Relaxed structures: amorphous Sn74Zn26 oxide

A learned potential made each cell by melting and quenching, and DFT then relaxed it at 0 K.

A cell of the glass, with its volume free (O64Sn27Zn10), relaxed in r2SCAN+rVV10:
101
Lattice="10.9116 0 0 0 10.9116 0 0 0 10.9116" pbc="T T T"
O 4.851 2.545 0.218
O 4.228 10.805 0.296
O 9.446 9.752 0.36
O 2.558 5.97 0.527
O 2.416 3.166 0.712
Zn 6.598 2.066 0.79
Sn 0.522 9.764 0.769
O 4.552 7.981 0.871
O 9.766 6.77 0.997
O 5.197 4.879 1.103
O 2.354 9.035 1.066
O 8.674 4.167 1.293
Sn 0.695 6.226 1.266
Sn 5.991 6.7 1.293
O 7.524 7.92 1.314
Sn 7.484 9.995 1.295
Zn 9.638 1.404 1.483
O 7.764 1.012 1.692
Sn 3.778 3.795 2.041
O 0.276 0.336 2.1
Sn 3.953 9.719 2.073
Sn 9.193 7.871 2.543
O 5.868 9.947 2.488
O 0.562 4.795 2.599
O 0.348 8.285 2.591
O 3.209 0.466 2.876
O 9.995 2.433 3.094
Sn 9.551 4.363 3.057
O 8.55 9.666 3.059
O 4.955 2.757 3.205
O 3.054 5.14 3.271
O 5.989 6.573 3.35
O 9.438 6.314 3.72
Sn 0.579 1.38 3.837
O 3.203 8.637 3.798
O 7.815 4.295 4.101
Zn 6.987 10.356 4.135
O 2.142 2.536 4.212
Zn 4.252 6.195 4.222
Sn 4.011 1.437 4.456
Zn 1.6 4.524 4.532
Sn 1.214 8.636 4.465
Zn 6.563 2.919 4.564
O 6.041 1.03 4.777
O 0.8 10.575 4.775
O 1.104 6.628 4.976
Sn 7.02 5.933 5.072
O 10.497 4.436 5.208
O 5.902 9.033 5.186
O 5.446 4.69 5.309
O 8.186 7.577 5.281
O 10.237 1.612 5.611
O 10.453 8.636 5.712
Sn 4.014 8.959 5.714
Sn 10.016 6.56 5.756
O 3.562 10.871 5.764
O 3.922 6.943 5.973
O 8.281 10.416 5.975
O 4.105 2.387 6.345
O 7.511 2.611 6.396
Sn 9.339 3.296 6.428
O 2.114 8.696 6.449
Sn 10.339 10.617 6.399
O 2.511 4.738 6.52
Zn 6.838 0.871 6.644
O 8.472 5.346 6.63
Sn 7.269 8.79 6.672
Sn 2.079 6.686 6.911
O 6.279 6.994 6.933
Sn 4.41 4.228 6.98
Zn 2.885 1.05 7.254
O 1.05 0.561 7.438
O 0.125 6.497 7.505
O 6.13 10.246 7.659
O 6.136 4.512 8.073
O 9.988 3.086 8.311
O 8.308 8.09 8.316
Sn 7.363 6.181 8.378
O 9.661 10.87 8.355
O 4.019 0.927 8.843
O 2.459 6.361 8.898
Sn 0.111 1.377 9.025
O 3.937 8.705 9.004
O 3.89 4.133 9.061
O 1.797 2.585 9.197
O 8.918 5.607 9.408
Zn 10.494 6.774 9.358
Zn 8.677 9.638 9.448
Sn 5.104 10.245 9.404
Sn 2.095 4.488 9.872
Sn 5.643 4.193 10.056
O 7.324 3.121 10.17
O 6.253 6.186 10.152
Sn 9.251 3.862 10.306
O 6.901 10.124 10.291
O 1.321 0.248 10.371
Sn 2.912 7.763 10.409
O 0.77 7.96 10.443
O 0.253 4.969 10.457
Sn 3.057 1.461 10.552
O 10.074 2.074 10.668

A cell of the glass, with its volume free (O64Sn27Zn10), relaxed in r2SCAN+rVV10:
101
Lattice="10.7764 0 0 0 10.7764 0 0 0 10.7764" pbc="T T T"
O 1.817 7.827 0.037
O 8.562 4.681 0.153
O 10.615 9.499 0.173
O 3.409 5.503 0.269
O 8.579 7.731 0.341
O 9.895 2.54 0.401
O 3.991 2.761 0.421
Sn 3.883 7.5 0.477
O 5.964 4.604 0.733
Sn 7.283 6.12 0.716
O 1.37 3.523 0.907
O 1.331 0.82 1.015
O 6.816 2.047 0.959
O 3.664 9.531 0.967
Sn 1.638 9.567 1.083
O 5.715 7.355 1.341
O 9.089 0.309 1.422
O 0.135 5.705 1.39
Sn 2.064 5.267 1.728
Sn 7.042 0.256 1.842
Zn 9.121 9.029 1.76
Zn 5.336 3.027 1.884
Sn 10.626 1.556 2.24
O 2.907 7.019 2.371
O 5.205 0.661 2.559
O 7.825 6.298 2.672
O 7.368 9.241 2.698
Zn 9.749 6.28 2.883
O 10.395 8.126 2.858
Zn 3.849 10.092 2.947
O 1.838 9.803 3.038
Sn 6.34 7.566 3.339
O 9.72 2.92 3.421
O 1.454 2.096 3.615
O 7.409 1.316 3.724
O 5.222 3.297 3.734
O 2.16 4.85 3.666
O 10.183 0.179 3.881
O 5.219 5.989 3.999
O 4.528 8.542 3.976
Sn 0.396 9.159 4.323
Sn 3.364 6.586 4.369
Sn 5.474 1.512 4.504
Sn 0.619 3.722 4.481
O 10.375 5.477 4.537
O 3.906 0.231 4.781
Sn 8.964 1.488 4.912
Zn 2.092 0.956 5.07
O 1.743 7.603 5.143
O 6.791 8.164 5.218
Zn 5.222 4.415 5.368
Sn 5.197 9.363 5.78
O 6.384 0.173 5.876
O 10.434 2.463 5.853
O 3.485 5.175 5.91
O 10.044 8.245 5.907
O 1.236 10.106 5.906
O 4.956 2.443 6.257
Sn 0.057 6.365 6.29
O 7.739 2.715 6.395
O 0.924 4.456 6.539
O 4.166 7.692 6.525
Zn 8.153 7.855 6.501
O 8.942 0.294 6.606
O 2.098 1.959 6.803
O 6.271 5.477 6.85
O 8.94 6.047 6.939
Sn 2.357 8.678 7.025
O 3.815 10.088 7.192
Zn 10.312 9.915 7.276
Sn 7.266 1.047 7.531
Sn 7.852 4.449 7.523
Sn 3.882 1.388 7.637
O 1.637 6.754 7.606
Sn 0.338 2.66 7.715
Sn 2.632 4.878 7.67
O 6.66 8.651 7.733
Sn 5.434 7.005 8.013
O 1.004 9.189 8.391
O 5.618 0.831 8.57
O 3.651 3.242 8.553
O 9.413 3.583 8.587
O 4.17 5.671 8.726
O 9.213 8.833 8.659
O 6.665 3.598 9.018
O 1.32 3.892 9.112
O 0.577 1.337 9.17
O 8.322 1.093 9.267
O 10.465 6.084 9.322
O 3.18 0.644 9.471
O 6.843 6.662 9.496
O 4.534 8.255 9.474
Sn 0.05 7.934 9.685
Sn 7.483 8.651 9.661
Sn 4.789 4.159 9.979
Zn 4.727 10.291 9.972
Zn 9.948 0.48 10.23
Sn 2.205 2.119 10.407
Sn 7.999 2.789 10.377
Sn 10.554 4.491 10.529
O 6.565 10.02 10.771

A cell of the glass, with its volume free (O64Sn27Zn10), relaxed in r2SCAN+rVV10:
101
Lattice="10.7895 0 0 0 10.7895 0 0 0 10.7895" pbc="T T T"
O 6.219 2.558 0.033
O 3.486 0.06 0.117
O 3.554 8.31 0.348
Zn 9.944 8.808 0.256
O 0.178 7.118 0.356
O 0.945 9.877 0.423
Sn 2.928 3.954 0.656
O 6.379 7.652 0.725
O 6.47 10.739 0.663
O 9.419 0.943 0.827
Sn 4.571 6.698 0.848
Sn 4.922 1.285 0.881
Zn 7.86 4.43 0.912
Sn 10.603 2.577 1.023
O 1.131 4.15 1.352
O 4.68 4.659 1.35
O 3.211 2.227 1.529
O 8.66 9.227 1.548
Zn 10.752 5.682 1.642
Sn 2.563 9.453 1.635
O 9.562 4.004 2.08
Sn 6.762 9.118 2.064
O 7.173 5.154 2.548
Zn 9.096 0.108 2.574
O 4.799 9.479 2.701
O 5.383 1.732 2.758
O 0.356 1.793 2.892
O 4.599 6.773 2.852
O 1.844 7.962 2.907
O 9.975 6.656 3.099
O 2.623 10.631 3.323
O 8.389 1.961 3.365
Sn 5.355 4.922 3.371
O 10.529 9.956 3.433
Zn 3.552 1.726 3.464
O 7.206 7.877 3.629
O 7.328 10.431 3.618
Sn 9.909 3.061 3.972
Sn 8.193 6.202 4.004
Zn 2.945 6.645 4.033
O 3.523 4.726 4.118
Sn 0.162 8.117 4.114
Sn 6.709 1.446 4.297
Sn 0.975 0.417 4.467
O 6.115 3.362 4.61
O 0.768 4.051 4.564
Sn 4.387 9.591 4.676
O 9.065 4.638 5.046
Zn 7.868 9.159 4.997
O 4.962 0.742 5.107
O 2.448 1.772 5.107
O 6.44 5.799 5.095
O 1.201 6.806 5.387
O 9.281 7.606 5.398
O 10.298 1.44 5.458
Zn 2.642 3.73 5.458
O 3.685 7.813 5.485
O 0.823 9.426 5.619
O 6.007 9.175 5.944
Sn 0.097 5.242 5.995
O 7.445 1.178 6.24
O 3.172 10.16 6.207
Zn 5.767 7.26 6.338
Sn 6.077 4.149 6.437
Sn 3.746 1.225 6.782
O 4.293 3.158 6.766
O 8.538 9.744 6.826
Sn 2.14 8.47 6.88
O 1.676 4.411 7.066
O 4.904 5.652 7.068
Sn 9.356 0.975 7.221
O 9.723 5.809 7.505
Sn 9.231 7.913 7.499
O 7.364 7.07 7.577
Sn 6.603 10.403 7.551
O 10.062 2.88 7.814
O 7.328 3.753 7.845
O 2.121 1.436 7.998
O 0.403 7.927 8.015
O 4.974 0.545 8.195
O 2.615 6.805 8.16
O 10.583 10.772 8.426
Sn 1.207 3.143 8.556
O 7.913 0.696 8.732
Sn 3.863 5.338 8.666
O 2.538 9.426 8.675
Sn 8.957 4.399 8.783
O 5.984 8.98 8.91
O 3.154 3.6 9.416
Sn 1.439 0.096 9.509
O 0.292 4.751 9.481
Sn 1.088 6.643 9.505
O 8.828 8.32 9.458
Sn 7.046 7.333 9.587
Zn 4.283 9.537 9.586
O 5.288 6.188 9.768
O 8.086 5.627 10.142
O 1.019 2.014 10.286
O 8.912 3.128 10.418
Sn 7.782 1.343 10.568
O 2.789 5.851 10.6
